Relaxed structures: Fm-3m Cu(110) on P42/mnm MoO2(100)

6 cells of Cu(110) on 4 of MoO2(100), with [1-10] along [010]; the film is strained by +1.1% and −2.7% in the plane and +0.3% along its normal. The learned potential PET-MAD placed the film on the substrate, for up to three pairs of terminations. DFT then relaxed up to 6 Å on each side of the interface, with the rest of the substrate held and the rest of the film rigid, and the same atoms of each slab alone.

The interface (Cu60Mo20O40), relaxed in r2SCAN+rVV10:
120
Lattice="0 4.912 0 -10.8228 0 0 0 0 38.4" pbc="T T F"
O -9.476 0.172 6.882
O -6.77 0.172 6.882
O -4.064 0.172 6.882
O -1.359 0.172 6.882
Mo -8.121 0.019 8.222
Mo -5.415 0.019 8.222
Mo -2.71 0.019 8.222
Mo -0.004 0.019 8.222
O -9.471 3.776 9.094
O -6.766 3.776 9.094
O -4.06 3.776 9.094
O -1.354 3.776 9.094
O -8.117 1.397 9.466
O -5.411 1.397 9.466
O -2.705 1.397 9.466
O 0.001 1.397 9.466
Mo -9.471 2.443 10.638
Mo -6.765 2.443 10.638
Mo -4.059 2.443 10.638
Mo -1.354 2.443 10.638
O -8.118 3.531 11.642
O -5.412 3.531 11.642
O -2.707 3.531 11.642
O -0.001 3.531 11.642
O -9.47 1.068 11.963
O -6.764 1.068 11.963
O -4.058 1.068 11.963
O -1.353 1.068 11.963
Mo -8.117 0 13.055
Mo -5.411 0 13.055
Mo -2.706 0 13.055
Mo 0 0 13.055
O -9.457 3.82 14.072
O -6.785 3.821 14.118
O -4.047 3.836 14.082
O -1.379 3.825 14.091
O -8.097 1.325 14.446
O -2.715 1.34 14.429
O -5.429 1.422 14.517
O -0.017 1.418 14.51
Mo -9.333 2.479 15.453
Mo -3.955 2.499 15.471
Mo -1.506 2.462 15.496
Mo -6.891 2.434 15.572
O -10.81 3.534 16.393
O -5.396 3.541 16.486
O -8.154 3.632 16.574
O -2.72 3.649 16.576
O -9.504 1.183 16.932
O -4.139 1.178 16.914
O -1.436 1.159 17.03
O -6.849 1.071 17.11
Mo -10.781 4.825 17.728
Mo -2.922 0.059 17.933
Mo -5.333 4.821 17.903
Mo -8.389 4.869 18.022
O -9.688 3.583 18.889
O -6.827 3.797 18.857
O -4.042 3.647 18.959
O -1.312 4.375 19.031
Cu -10.542 2.411 20.244
Cu -3.585 2.327 20.292
Cu -7.049 2.442 20.275
Cu -10.661 0.001 20.418
Cu -7.025 0.046 20.411
Cu -3.677 4.874 20.478
Cu -8.846 1.211 21.534
Cu -1.706 1.213 21.515
Cu -1.704 3.638 21.562
Cu -8.856 3.68 21.641
Cu -5.339 1.234 21.655
Cu -5.346 3.656 21.73
Cu -10.708 2.432 22.77
Cu -3.482 2.444 22.831
Cu -10.721 4.894 22.85
Cu -7.132 2.438 22.872
Cu -7.114 4.901 22.915
Cu -3.478 4.897 22.891
Cu -8.934 1.213 24.121
Cu -1.68 1.218 24.11
Cu -8.932 3.664 24.137
Cu -1.679 3.667 24.11
Cu -5.293 1.218 24.151
Cu -5.295 3.665 24.172
Cu -10.722 2.444 25.367
Cu -7.116 2.441 25.385
Cu -3.48 2.444 25.376
Cu -10.719 4.898 25.387
Cu -7.115 4.896 25.395
Cu -3.485 4.9 25.392
Cu -8.911 1.215 26.656
Cu -5.303 1.215 26.656
Cu -1.695 1.215 26.656
Cu -8.911 3.671 26.656
Cu -5.303 3.671 26.656
Cu -1.695 3.671 26.656
Cu -10.714 2.443 27.898
Cu -7.107 2.443 27.898
Cu -3.499 2.443 27.898
Cu -10.714 4.899 27.898
Cu -7.107 4.899 27.898
Cu -3.499 4.899 27.898
Cu -8.91 1.217 29.137
Cu -5.303 1.217 29.137
Cu -1.695 1.217 29.137
Cu -8.91 3.673 29.137
Cu -5.303 3.673 29.137
Cu -1.695 3.673 29.137
Cu -10.716 2.441 30.432
Cu -7.108 2.441 30.432
Cu -3.501 2.441 30.432
Cu -10.716 4.897 30.432
Cu -7.108 4.897 30.432
Cu -3.501 4.897 30.432
Cu -8.913 1.211 31.571
Cu -5.306 1.211 31.571
Cu -1.698 1.211 31.571
Cu -8.913 3.667 31.571
Cu -5.306 3.667 31.571
Cu -1.698 3.667 31.571

The strained slab of Fm-3m Cu(110) alone (Cu60), relaxed in r2SCAN+rVV10:
60
Lattice="0 4.912 0 -10.8228 0 0 0 0 25.6" pbc="T T F"
Cu -10.728 2.449 7.194
Cu -7.119 2.449 7.194
Cu -3.513 2.449 7.194
Cu -10.727 4.905 7.193
Cu -7.119 4.905 7.193
Cu -3.513 4.905 7.193
Cu -8.923 1.222 8.328
Cu -5.316 1.222 8.329
Cu -1.709 1.222 8.328
Cu -8.923 3.678 8.328
Cu -5.316 3.678 8.329
Cu -1.709 3.678 8.328
Cu -10.727 2.451 9.648
Cu -7.12 2.451 9.648
Cu -3.512 2.45 9.648
Cu -10.727 4.907 9.647
Cu -7.12 4.907 9.648
Cu -3.512 4.907 9.648
Cu -8.924 1.223 10.891
Cu -5.316 1.223 10.891
Cu -1.708 1.223 10.891
Cu -8.924 3.679 10.891
Cu -5.316 3.679 10.891
Cu -1.708 3.679 10.891
Cu -10.727 2.451 12.162
Cu -7.12 2.451 12.162
Cu -3.512 2.451 12.162
Cu -10.727 4.907 12.161
Cu -7.12 4.907 12.161
Cu -3.512 4.907 12.161
Cu -8.923 1.223 13.426
Cu -5.316 1.223 13.426
Cu -1.708 1.223 13.426
Cu -8.923 3.679 13.426
Cu -5.316 3.679 13.426
Cu -1.708 3.679 13.426
Cu -10.727 2.451 14.669
Cu -7.12 2.451 14.669
Cu -3.512 2.451 14.669
Cu -10.727 4.907 14.669
Cu -7.12 4.907 14.669
Cu -3.512 4.907 14.669
Cu -8.923 1.225 15.907
Cu -5.316 1.225 15.907
Cu -1.708 1.225 15.907
Cu -8.923 3.681 15.907
Cu -5.316 3.681 15.907
Cu -1.708 3.681 15.907
Cu -10.729 2.449 17.202
Cu -7.121 2.449 17.202
Cu -3.514 2.449 17.202
Cu -10.729 4.905 17.202
Cu -7.121 4.905 17.202
Cu -3.514 4.905 17.202
Cu -8.926 1.219 18.341
Cu -5.318 1.219 18.341
Cu -1.711 1.219 18.341
Cu -8.926 3.675 18.341
Cu -5.318 3.675 18.341
Cu -1.711 3.675 18.341
